Relaxed surfaces of Mg3NiO4 (Pm-3m)

Miller indices refer to the conventional cell with roughly a = 4.2 Å. A slab's termination, or an adsorbate's site, needn't be the most stable one. Unless it was free, the lattice is the bulk crystal's, which may come from another functional.

A (100) slab (12 Mg, 4 Ni and 16 O atoms), relaxed in r2SCAN with the first 16 atoms held:
32
Lattice="5.9228 0 0 0 5.9228 0 0 0 20.602" pbc="T T F"
Mg 2.961 0 5.909
O 1.481 1.481 5.905
O 4.442 1.481 5.905
Mg 0 2.961 5.909
O 1.481 4.442 5.905
O 4.442 4.442 5.905
Ni 0 0 5.95
Ni 2.961 2.961 5.95
O 0 0 8.004
O 2.961 0 8.004
Mg 1.481 1.481 8.004
Mg 4.442 1.481 8.004
O 0 2.961 8.004
O 2.961 2.961 8.004
Mg 1.481 4.442 8.004
Mg 4.442 4.442 8.004
Ni 0 0 10.11
Mg 2.961 0 10.091
O 1.481 1.481 10.092
O 4.442 1.481 10.092
Mg 0 2.961 10.091
Ni 2.961 2.961 10.11
O 1.481 4.442 10.092
O 4.442 4.442 10.092
O 0 0 12.225
O 2.961 0 12.206
Mg 1.481 1.481 12.155
Mg 4.442 1.481 12.155
O 0 2.961 12.206
O 2.961 2.961 12.225
Mg 1.481 4.442 12.155
Mg 4.442 4.442 12.155

A (100) slab with OH added as an adsorbate (1 H, 12 Mg, 4 Ni and 17 O atoms, net moment 1 μB), relaxed in r2SCAN with the first 16 atoms held:
34
Lattice="5.9228 0 0 0 5.9228 0 0 0 20.602" pbc="T T F"
O 0 0 5.88
O 2.961 0 5.892
Mg 1.481 1.481 5.944
Mg 4.442 1.481 5.944
O 0 2.961 5.892
O 2.961 2.961 5.88
Mg 1.481 4.442 5.944
Mg 4.442 4.442 5.944
Ni 0 0 8.004
Mg 2.961 0 8.004
O 1.481 1.481 8.004
O 4.442 1.481 8.004
Mg 0 2.961 8.004
Ni 2.961 2.961 8.004
O 1.481 4.442 8.004
O 4.442 4.442 8.004
Mg 1.476 1.479 10.104
Mg 4.442 1.482 10.099
O 0.001 2.965 10.072
Mg 1.482 4.441 10.112
Mg 4.444 4.446 10.105
O 0.002 5.92 10.075
O 2.959 5.922 10.072
O 2.96 2.963 10.191
Ni 5.917 0.006 12.13
O 1.446 1.452 12.142
O 4.434 1.491 12.137
O 4.472 4.477 12.143
Mg 2.969 0.017 12.207
Ni 2.961 2.961 12.216
Mg 5.906 2.956 12.21
O 1.505 4.418 12.188
O 3.016 2.909 14.004
H 2.377 3.569 14.303

A (100) slab with OH added as an adsorbate (1 H, 12 Mg, 4 Ni and 17 O atoms, net moment 1 μB), relaxed in r2SCAN with the first 16 atoms held:
34
Lattice="5.9228 0 0 0 5.9228 0 0 0 20.602" pbc="T T F"
Mg 2.961 0 5.909
O 1.481 1.481 5.905
O 4.442 1.481 5.905
Mg 0 2.961 5.909
O 1.481 4.442 5.905
O 4.442 4.442 5.905
Ni 0 0 5.95
Ni 2.961 2.961 5.95
O 0 0 8.004
O 2.961 0 8.004
Mg 1.481 1.481 8.004
Mg 4.442 1.481 8.004
O 0 2.961 8.004
O 2.961 2.961 8.004
Mg 1.481 4.442 8.004
Mg 4.442 4.442 8.004
Ni 2.961 2.969 10.037
O 1.481 4.421 10.05
O 4.441 4.42 10.05
Ni 0 0.036 10.128
Mg 2.961 0.023 10.103
O 1.501 1.504 10.073
O 4.423 1.503 10.073
Mg 0 2.924 10.135
O 2.961 2.992 11.864
Mg 1.46 4.465 12.113
Mg 4.463 4.465 12.113
O 2.961 5.831 12.104
O 0 0.02 12.195
O 0 2.984 12.235
Mg 1.551 1.473 12.404
Mg 4.372 1.473 12.404
O 2.963 1.736 13.957
H 2.963 2.335 14.705

A (100) slab with OH added as an adsorbate (1 H, 12 Mg, 4 Ni and 17 O atoms, net moment 1 μB), relaxed in r2SCAN with the first 16 atoms held:
34
Lattice="5.9228 0 0 0 5.9228 0 0 0 20.602" pbc="T T F"
O 0 0 5.88
O 2.961 0 5.892
Mg 1.481 1.481 5.944
Mg 4.442 1.481 5.944
O 0 2.961 5.892
O 2.961 2.961 5.88
Mg 1.481 4.442 5.944
Mg 4.442 4.442 5.944
Ni 0 0 8.004
Mg 2.961 0 8.004
O 1.481 1.481 8.004
O 4.442 1.481 8.004
Mg 0 2.961 8.004
Ni 2.961 2.961 8.004
O 1.481 4.442 8.004
O 4.442 4.442 8.004
Mg 1.489 1.505 10.088
Mg 4.43 1.503 10.101
O 2.955 2.962 10.081
O 5.908 2.962 10.134
Mg 1.49 4.419 10.092
Mg 4.431 4.419 10.106
O 0.009 5.921 10.062
O 2.979 5.922 10.067
Mg 3.028 0.005 12.123
O 1.451 1.313 12.123
O 1.465 4.626 12.14
Ni 0.013 0.003 12.154
O 4.562 1.298 12.193
O 4.569 4.619 12.208
Mg 5.593 2.948 12.407
Ni 2.117 2.966 12.751
O 0.773 2.892 14.132
H 0.761 3.683 14.679
